Relaxed point defects in In2C3N6 (R-3c)

Each is one defect in a periodic cell, named by the atoms that it adds and removes. Nearby atoms may have rearranged, and its site needn't be the most stable one. Unless it was free, the lattice is the bulk crystal's, which may come from another functional.

N in place of one In atom (C18In11N37, charge -4), relaxed in r2SCAN:
66
Lattice="-3.0475 -1.7595 -9.6379 -9.1425 -5.2784 0 -9.1425 5.2784 0" pbc="T T T"
In -12.124 -3.546 -9.58
In -6.08 -3.417 -9.538
N -10.925 -4.986 -8.558
N -17.456 -1.739 -8.607
N -13.898 0.335 -8.481
N -10.899 1.422 -8.522
N -14.014 -3.762 -8.386
N -7.893 -3.802 -8.356
N -11.472 -1.762 -8.405
N -5.256 -1.715 -8.444
N -7.866 0.411 -8.397
C -17.084 -1.659 -7.431
C -11.088 -5.028 -7.302
C -13.9 -0.009 -7.304
C -11.113 1.424 -7.287
C -14.271 -3.637 -7.197
C -8.1 -3.646 -7.152
C -11.204 -1.709 -7.211
C -5.304 -1.526 -7.21
C -8.035 0.091 -7.224
N -16.808 -1.512 -6.271
N -11.261 -5.045 -6.123
N -13.864 -0.359 -6.135
N -11.357 1.425 -6.115
N -8.319 -3.566 -5.962
N -14.57 -3.53 -6.02
N -10.974 -1.615 -6.019
N -5.329 -1.318 -6.033
N -8.155 -0.2 -6.044
In -9.111 -1.898 -4.9
In -15.168 -1.708 -4.933
In -12.103 -0.092 -4.761
In -6.26 0.105 -4.764
In -18.573 -0.374 -4.661
N -12.459 3.29 -4.456
N -2.753 -1.298 -3.79
N -13.249 -1.796 -3.747
N -16.018 -0.181 -3.698
N -7.108 1.95 -3.747
N -7.37 -1.428 -3.644
N -10.254 -0.39 -3.575
N -9.805 -3.462 -3.527
N -4.891 0.244 -3.178
N -12.95 1.033 -3.216
C -13.287 -1.939 -2.531
C -7.271 -1.718 -2.459
C -15.902 -0.065 -2.502
C -7.137 1.996 -2.529
C -10.08 -3.287 -2.365
C -9.998 -0.159 -2.409
C -9.872 2.963 -2.26
C -13.084 1.589 -2.173
C -4.352 0.136 -2.127
N -13.339 -2.084 -1.314
N -7.22 -1.991 -1.275
N -15.837 0.051 -1.271
N -7.16 2.049 -1.3
N -10.323 3.412 -1.262
N -10.323 -3.109 -1.168
N -9.713 0.005 -1.223
N -3.73 0.053 -1.053
N -13.299 2.189 -1.106
In -8.99 1.747 -0.078
In -12.127 -3.504 -0.009
In -6.036 -3.477 -0.038
In -15.174 -1.69 -0.045

In in place of one N atom (C18In13N35, charge -1, atomic moments summing to 0.7 μB), loosely relaxed in r2SCAN:
66
Lattice="-3.0475 -1.7595 -9.6379 -9.1425 -5.2784 0 -9.1425 5.2784 0" pbc="T T T"
In -18.175 -3.542 -9.563
In -12.453 -3.512 -9.506
In -6.141 -3.514 -9.543
N -11.448 -1.73 -8.505
N -7.721 0.355 -8.451
N -7.994 -3.796 -8.426
N -5.283 -1.859 -8.351
N -17.696 -1.711 -8.436
N -14 0.33 -8.45
N -10.973 1.464 -8.423
N -10.989 -4.811 -8.285
N -14.17 -2.953 -8.226
C -17.362 -1.626 -7.259
C -11.212 -1.584 -7.315
C -14.051 0.004 -7.269
C -7.828 0.022 -7.278
C -8.228 -3.616 -7.233
C -11.243 1.624 -7.236
C -11.059 -5.168 -7.118
C -14.324 -3.312 -7.084
C -5.137 -1.725 -7.146
N -17.088 -1.474 -6.076
N -10.996 -1.401 -6.121
N -14.044 -0.306 -6.087
N -7.883 -0.305 -6.097
N -11.557 1.754 -6.062
N -8.498 -3.512 -6.046
N -11.053 -5.525 -5.941
N -14.543 -3.586 -5.889
N -4.969 -1.529 -5.945
In -9.148 -1.718 -4.961
In -15.238 -1.791 -4.893
In -3.081 -1.763 -4.858
In -18.264 -0.046 -4.802
In -12.205 -0.004 -4.808
In -6.101 -0.032 -4.71
N -13.401 -1.438 -3.676
N -10.339 -0.315 -3.67
N -10.318 3.666 -3.656
N -9.887 -3.481 -3.591
N -7.389 -1.474 -3.589
N -16.409 -0.375 -3.621
N -12.839 1.749 -3.586
N -4.252 -0.389 -3.49
N -6.781 1.735 -3.538
C -10.328 -3.865 -2.552
C -13.382 -1.745 -2.492
C -16.06 -0.167 -2.465
C -10.097 -0.138 -2.481
C -10.327 3.421 -2.464
C -7.438 -1.842 -2.418
C -13.14 1.927 -2.414
C -7.027 1.894 -2.357
C -3.949 -0.16 -2.325
N -7.559 -2.216 -1.258
N -13.405 -2.072 -1.319
N -15.716 -0.021 -1.298
N -9.834 -0.009 -1.295
N -3.623 0.023 -1.158
N -7.256 2.11 -1.169
N -13.418 2.169 -1.246
N -10.351 3.213 -1.248
In -9.258 -5.049 -0.289
In -11.92 -3.327 -0.234
In -6.145 -3.451 -0.063
In -9.139 1.717 -0.089
